Relaxed structures from a DFT study of Ni substituting for Si at the Σ5 (210)[001] symmetric tilt grain boundary in fluorite NiSi2

They can include metastable forms and reference structures, such as a clean host or a free molecule. Learned potentials proposed many of the starting structures, and made any amorphous part.

A slab (Ni85Si167), relaxed in r2SCAN with the first 42 atoms held:
252
Lattice="10.7722 0 0 5.3861 12.0437 0 0 0 38.74" pbc="T T F"
Si 4.012 5.509 17.195
Si 6.872 5.541 17.186
Si 9.374 5.605 17.165
Si 12.158 5.59 17.237
Si 12.091 11.531 17.195
Si 6.681 11.626 17.165
Si 9.465 11.612 17.237
Si 14.951 11.562 17.186
Ni 5.518 3.776 17.561
Ni 10.69 3.77 17.592
Ni 7.997 9.792 17.592
Ni 13.597 9.798 17.561
Si 9.658 1.778 18.172
Si 6.965 7.8 18.172
Si 6.601 1.78 18.279
Si 3.908 7.803 18.279
Si 2.777 2.06 18.673
Si 10.856 8.082 18.673
Si 12.164 4.05 19.293
Si 4.039 4.059 19.288
Ni 2.717 5.968 19.281
Si 9.471 10.072 19.293
Si 12.118 10.081 19.288
Ni 10.796 11.989 19.281
Si 9.286 4.133 19.361
Si 6.593 10.155 19.361
Si 6.804 3.947 19.474
Si 14.883 9.969 19.474
Ni 10.624 0.05 19.753
Ni 7.931 6.073 19.753
Si 1.223 1.742 20.458
Si 4.324 1.721 20.476
Ni 6.716 1.801 20.549
Si 9.167 1.834 20.487
Si 12.403 7.743 20.476
Ni 4.023 7.823 20.549
Si 9.302 7.764 20.458
Si 6.474 7.856 20.487
Ni 10.736 3.636 21.116
Ni 8.043 9.658 21.116
Ni 5.267 3.76 21.173
Ni 13.346 9.782 21.173
Si 9.434 1.69 6.457
Si 0.994 2.117 6.822
Si 9.09 7.893 6.766
Ni 5.399 11.994 7.127
Ni 8.219 5.805 7.162
Si 9.799 4.036 7.432
Si 6.572 4.19 7.55
Ni 9.3 9.983 7.641
Si 12.168 10.148 7.627
Si 6.932 10.197 7.591
Si 14.711 10.197 7.567
Si 4.051 4.186 7.655
Ni 12.272 4.167 7.718
Ni 7.996 2.353 8.136
Ni 2.853 2.234 8.204
Ni 10.926 8.276 8.217
Ni 5.352 8.43 8.201
Si 4.124 0.373 8.558
Si 6.649 0.492 8.56
Si 12.218 6.417 8.56
Si 4.032 6.56 8.591
Si 6.726 6.598 8.643
Si 1.43 0.505 8.772
Si 9.38 0.558 8.759
Si 9.512 6.55 8.813
Ni 5.373 4.83 9.511
Ni 10.765 4.762 9.499
Ni 13.446 10.859 9.503
Ni 8.102 10.825 9.553
Si 9.472 9.011 9.848
Si 1.411 2.998 9.855
Si 6.725 3.01 9.894
Si 9.398 2.971 9.876
Si 6.749 9.003 9.895
Si 14.805 9.037 9.914
Si 4.082 2.969 9.951
Si 12.158 9.008 9.963
Ni 5.428 1.173 10.521
Ni 10.788 1.194 10.541
Ni 13.499 7.191 10.507
Ni 8.095 7.216 10.559
Si 12.156 5.423 11.145
Si 4.041 5.432 11.182
Si 6.752 5.444 11.156
Si 9.429 5.417 11.164
Si 6.739 11.451 11.189
Si 9.479 11.46 11.181
Si 12.112 11.451 11.188
Si 14.833 11.454 11.174
Ni 8.087 3.614 11.739
Ni 5.392 9.631 11.746
Ni 2.718 3.616 11.787
Ni 10.795 9.636 11.799
Si 1.355 1.83 12.318
Si 4.071 1.802 12.3
Si 6.754 1.804 12.297
Si 9.439 1.821 12.311
Si 4.051 7.82 12.299
Si 6.748 7.838 12.32
Si 12.152 7.822 12.298
Si 9.435 7.851 12.326
Ni 10.802 6.058 12.949
Ni 2.718 0.047 12.975
Ni 8.092 0.027 12.972
Ni 5.397 6.052 12.974
Si 6.739 4.25 13.513
Si 9.452 4.26 13.512
Si 6.759 10.282 13.519
Si 14.818 10.267 13.525
Si 4.056 4.244 13.578
Si 12.135 4.252 13.565
Si 9.441 10.277 13.575
Si 12.135 10.265 13.587
Ni 5.415 2.42 14.079
Ni 10.771 2.447 14.096
Ni 13.491 8.438 14.082
Ni 8.079 8.472 14.104
Si 9.427 0.661 14.742
Si 6.734 6.685 14.74
Si 9.458 6.711 14.74
Si 6.757 0.643 14.753
Si 1.375 0.693 14.755
Si 4.041 0.676 14.785
Si 4.065 6.665 14.755
Si 12.117 6.691 14.775
Ni 8.098 4.905 15.269
Ni 5.404 10.925 15.276
Ni 2.702 4.895 15.369
Ni 10.781 10.92 15.375
Si 4.08 3.053 15.941
Si 6.775 3.059 15.855
Si 9.42 3.099 15.856
Si 4.08 9.076 15.857
Si 6.728 9.118 15.86
Si 12.16 9.075 15.941
Si 12.102 3.085 15.952
Si 9.411 9.109 15.956
Ni 2.687 1.307 16.559
Ni 8.097 1.273 16.564
Ni 5.403 7.294 16.565
Ni 10.767 7.327 16.552
Si 12.157 5.448 21.509
Si 4.002 5.647 21.49
Si 9.463 11.472 21.503
Si 12.081 11.671 21.483
Si 9.382 5.47 21.586
Si 6.691 11.495 21.584
Si 6.714 5.463 21.667
Si 14.791 11.487 21.664
Ni 2.716 1.213 22.205
Ni 10.791 7.235 22.194
Ni 8.158 1.232 22.425
Ni 5.468 7.25 22.424
Si 1.358 3.013 22.841
Si 6.719 3.005 22.786
Si 9.434 9.033 22.844
Si 14.804 9.026 22.777
Si 4.014 3.035 22.878
Si 9.467 3.029 22.935
Si 6.772 9.048 22.935
Si 12.091 9.053 22.871
Ni 8.104 4.83 23.446
Ni 2.671 4.868 23.367
Ni 5.413 10.857 23.437
Ni 10.751 10.893 23.357
Si 1.391 0.594 24.027
Si 4.036 0.617 24.018
Si 9.469 6.615 24.018
Si 12.113 6.64 24.005
Si 6.732 0.599 24.075
Si 9.478 0.599 24.106
Si 4.046 6.611 24.077
Si 6.78 6.612 24.111
Ni 5.381 2.397 24.649
Ni 13.465 8.413 24.631
Ni 10.858 2.395 24.689
Ni 8.157 8.409 24.699
Si 4.048 4.217 25.199
Si 6.739 4.182 25.235
Si 9.461 4.191 25.247
Si 12.165 4.221 25.229
Si 6.765 10.216 25.238
Si 9.469 10.244 25.213
Si 12.141 10.245 25.171
Si 14.803 10.212 25.211
Ni 10.805 6.006 25.799
Ni 8.11 12.018 25.815
Ni 5.393 5.982 25.872
Ni 13.471 12.013 25.86
Si 9.449 1.759 26.448
Si 12.165 7.789 26.443
Si 1.398 1.765 26.469
Si 4.072 1.769 26.455
Si 6.732 1.774 26.463
Si 4.034 7.798 26.45
Si 6.744 7.785 26.456
Si 9.476 7.78 26.472
Ni 8.095 3.544 27.012
Ni 2.754 3.582 27.016
Ni 5.37 9.59 26.977
Ni 10.855 9.613 26.966
Si 9.419 5.377 27.596
Si 12.166 5.387 27.589
Si 6.731 11.392 27.609
Si 9.47 11.395 27.601
Si 6.75 5.335 27.679
Si 4.077 5.364 27.687
Si 12.16 11.391 27.674
Si 14.815 11.375 27.675
Ni 5.405 1.145 28.231
Ni 10.79 1.122 28.185
Ni 8.079 7.136 28.189
Ni 13.494 7.184 28.235
Si 9.5 8.998 28.712
Si 1.344 2.926 28.81
Si 6.676 8.988 28.773
Si 4.049 2.928 28.901
Si 9.45 2.906 28.859
Si 12.123 8.967 28.895
Si 6.772 2.948 28.961
Si 4.092 8.992 28.983
Ni 10.793 4.743 29.222
Ni 8.096 10.745 29.262
Ni 5.407 4.725 29.423
Ni 13.481 10.756 29.417
Si 3.986 0.478 30.019
Si 6.818 0.51 30.038
Si 12.051 6.516 30
Si 4.145 6.555 30.025
Si 9.51 0.476 30.106
Si 6.768 6.43 30.142
Si 1.239 0.374 30.214
Si 9.374 6.333 30.289
Ni 8.14 8.316 30.41
Ni 2.579 2.238 30.564
Ni 8.192 2.298 30.628
Ni 5.54 8.344 30.647
Ni 10.669 8.292 30.564
Si 9.59 4.079 31.21
Si 12.041 4.106 31.165
Si 4.041 4.038 31.255
Si 12.129 10.071 31.263
Si 6.868 10.171 31.336
Si 9.334 10.177 31.292
Ni 2.7 5.904 31.617
Ni 10.779 11.93 31.67
Si 6.531 1.88 32.08
Si 3.86 7.885 32.087
Si 12.26 7.804 32.246
Si 4.157 1.793 32.252

A slab (Ni85Si167), relaxed in r2SCAN with the first 42 atoms held:
252
Lattice="10.7722 0 0 5.3861 12.0437 0 0 0 38.74" pbc="T T F"
Si 4.012 5.509 17.195
Si 6.872 5.541 17.186
Si 9.374 5.605 17.165
Si 12.158 5.59 17.237
Si 12.091 11.531 17.195
Si 6.681 11.626 17.165
Si 9.465 11.612 17.237
Si 14.951 11.562 17.186
Ni 5.518 3.776 17.561
Ni 10.69 3.77 17.592
Ni 7.997 9.792 17.592
Ni 13.597 9.798 17.561
Si 9.658 1.778 18.172
Si 6.965 7.8 18.172
Si 6.601 1.78 18.279
Si 3.908 7.803 18.279
Si 2.777 2.06 18.673
Si 10.856 8.082 18.673
Si 12.164 4.05 19.293
Si 4.039 4.059 19.288
Ni 2.717 5.968 19.281
Si 9.471 10.072 19.293
Si 12.118 10.081 19.288
Ni 10.796 11.989 19.281
Si 9.286 4.133 19.361
Si 6.593 10.155 19.361
Si 6.804 3.947 19.474
Si 14.883 9.969 19.474
Ni 10.624 0.05 19.753
Ni 7.931 6.073 19.753
Si 1.223 1.742 20.458
Si 4.324 1.721 20.476
Ni 6.716 1.801 20.549
Si 9.167 1.834 20.487
Si 12.403 7.743 20.476
Ni 4.023 7.823 20.549
Si 9.302 7.764 20.458
Si 6.474 7.856 20.487
Ni 10.736 3.636 21.116
Ni 8.043 9.658 21.116
Ni 5.267 3.76 21.173
Ni 13.346 9.782 21.173
Si 9.518 1.739 6.508
Si 6.825 7.761 6.508
Si 1.121 2.017 6.763
Si 9.201 8.038 6.763
Ni 8.139 5.953 7.137
Ni 5.445 11.975 7.137
Si 9.699 4.136 7.478
Si 6.624 4.196 7.548
Si 7.005 10.158 7.478
Si 14.703 10.218 7.548
Si 4.1 4.178 7.63
Si 12.18 10.2 7.63
Ni 12.174 4.11 7.698
Ni 9.48 10.132 7.698
Ni 8.036 2.37 8.143
Ni 5.344 8.392 8.143
Ni 2.887 2.253 8.202
Ni 10.967 8.275 8.202
Si 4.14 0.369 8.55
Si 12.22 6.391 8.55
Si 6.697 0.511 8.589
Si 4.004 6.533 8.589
Si 1.442 0.541 8.798
Si 9.409 0.557 8.765
Si 6.716 6.579 8.765
Si 9.521 6.563 8.798
Ni 5.394 4.839 9.513
Ni 10.762 4.782 9.516
Ni 8.069 10.804 9.515
Ni 13.473 10.861 9.513
Si 1.409 3.006 9.841
Si 9.489 9.028 9.841
Si 6.738 3.007 9.899
Si 9.412 2.984 9.894
Si 4.044 9.028 9.899
Si 6.719 9.006 9.894
Si 4.094 2.991 9.952
Si 12.173 9.013 9.952
Ni 5.423 1.168 10.507
Ni 13.502 7.19 10.507
Ni 10.792 1.21 10.558
Ni 8.1 7.232 10.558
Si 4.044 5.434 11.185
Si 6.761 5.442 11.184
Si 9.428 5.427 11.175
Si 12.161 5.429 11.155
Si 6.735 11.448 11.174
Si 9.468 11.451 11.155
Si 12.124 11.456 11.184
Si 14.84 11.464 11.184
Ni 8.085 3.612 11.747
Ni 5.392 9.634 11.747
Ni 2.723 3.621 11.785
Ni 10.802 9.643 11.784
Si 1.362 1.839 12.322
Si 4.072 1.802 12.291
Si 6.748 1.8 12.296
Si 9.443 1.827 12.323
Si 4.055 7.822 12.296
Si 6.75 7.849 12.322
Si 12.151 7.824 12.291
Si 9.442 7.861 12.322
Ni 2.72 0.042 12.957
Ni 8.093 0.036 12.978
Ni 5.4 6.058 12.978
Ni 10.799 6.064 12.957
Si 6.737 4.249 13.523
Si 9.454 4.261 13.517
Si 6.761 10.282 13.517
Si 14.816 10.27 13.523
Si 4.058 4.248 13.581
Si 12.137 4.255 13.565
Si 9.444 10.277 13.565
Si 12.137 10.269 13.581
Ni 5.41 2.419 14.076
Ni 10.777 2.452 14.103
Ni 13.489 8.44 14.076
Ni 8.084 8.473 14.102
Si 1.378 0.691 14.747
Si 9.43 0.666 14.745
Si 6.737 6.688 14.745
Si 9.458 6.713 14.747
Si 6.757 0.647 14.755
Si 4.04 0.672 14.777
Si 4.064 6.668 14.756
Si 12.119 6.694 14.778
Ni 8.098 4.904 15.271
Ni 5.404 10.925 15.271
Ni 2.702 4.897 15.37
Ni 10.781 10.919 15.369
Si 4.08 3.054 15.94
Si 6.773 3.056 15.856
Si 9.422 3.098 15.859
Si 4.08 9.078 15.856
Si 6.729 9.12 15.859
Si 12.159 9.075 15.94
Si 12.105 3.088 15.955
Si 9.412 9.11 15.955
Ni 2.688 1.305 16.555
Ni 8.096 1.273 16.565
Ni 5.403 7.295 16.565
Ni 10.767 7.327 16.555
Si 12.159 5.446 21.507
Si 4 5.646 21.484
Si 9.46 11.473 21.504
Si 12.081 11.671 21.485
Si 9.381 5.47 21.586
Si 6.691 11.494 21.586
Si 6.713 5.462 21.666
Si 14.791 11.485 21.666
Ni 2.714 1.218 22.196
Ni 10.796 7.235 22.195
Ni 8.159 1.227 22.432
Ni 5.463 7.248 22.425
Si 1.353 3.01 22.845
Si 6.719 3.003 22.785
Si 9.436 9.034 22.838
Si 14.804 9.03 22.777
Si 4.02 3.029 22.881
Si 9.463 3.026 22.936
Si 6.767 9.049 22.929
Si 12.09 9.057 22.869
Ni 10.749 10.895 23.35
Ni 8.102 4.829 23.444
Ni 2.674 4.861 23.363
Ni 5.412 10.858 23.442
Si 1.388 0.601 24.018
Si 4.035 0.62 24.008
Si 9.467 6.613 24.012
Si 12.121 6.638 24.004
Si 6.74 0.585 24.087
Si 9.47 0.589 24.122
Si 4.041 6.609 24.077
Si 6.776 6.609 24.11
Ni 5.388 2.387 24.648
Ni 13.465 8.422 24.626
Ni 10.846 2.392 24.7
Ni 8.157 8.412 24.678
Si 4.048 4.206 25.204
Si 6.736 4.175 25.235
Si 9.453 4.19 25.247
Si 12.171 4.212 25.228
Si 6.771 10.216 25.237
Si 9.463 10.249 25.206
Si 12.123 10.238 25.183
Si 14.816 10.204 25.227
Ni 10.809 5.996 25.785
Ni 8.108 12.03 25.793
Ni 5.386 5.969 25.875
Ni 13.469 11.989 25.891
Si 4.04 7.79 26.433
Si 6.75 7.773 26.432
Si 9.481 7.78 26.449
Si 12.141 7.799 26.417
Si 1.39 1.757 26.476
Si 4.088 1.76 26.463
Si 6.736 1.772 26.469
Si 9.433 1.758 26.455
Ni 2.76 3.565 27.022
Ni 8.084 3.551 27.024
Ni 5.402 9.567 26.999
Ni 10.812 9.617 26.978
Si 9.432 5.37 27.582
Si 12.165 5.373 27.577
Si 6.721 11.408 27.577
Si 9.466 11.418 27.589
Si 6.735 5.339 27.689
Si 4.064 5.375 27.707
Si 14.82 11.34 27.699
Si 12.166 11.36 27.715
Ni 10.765 1.112 28.187
Ni 8.103 7.133 28.153
Ni 13.47 7.181 28.175
Ni 5.435 1.148 28.251
Si 1.334 2.918 28.805
Si 6.8 8.94 28.802
Si 9.404 8.969 28.777
Si 4.061 2.944 28.918
Si 9.452 2.917 28.861
Si 4.082 8.95 28.917
Si 12.099 8.953 28.863
Si 6.767 2.977 28.986
Ni 10.796 4.746 29.232
Ni 8.078 10.793 29.225
Ni 5.386 4.76 29.441
Ni 13.5 10.71 29.476
Si 3.989 0.49 30.008
Si 12.045 6.539 29.961
Si 6.84 0.506 30.057
Si 9.506 0.5 30.108
Si 6.834 6.502 30.068
Si 4.086 6.649 30.076
Si 1.229 0.39 30.229
Si 9.32 6.411 30.184
Ni 5.594 8.335 30.528
Ni 10.628 8.297 30.529
Ni 2.576 2.255 30.561
Ni 8.196 2.319 30.636
Ni 14.045 8.767 31.124
Si 9.598 4.107 31.191
Si 12.062 4.136 31.169
Si 6.902 10.1 31.189
Si 9.343 10.144 31.17
Si 4.016 4.046 31.283
Si 12.085 10.045 31.291
Ni 2.654 5.936 31.618
Ni 10.78 11.921 31.644
Si 6.543 1.854 32.111
Si 4.154 1.77 32.25
Si 12.21 7.747 32.176
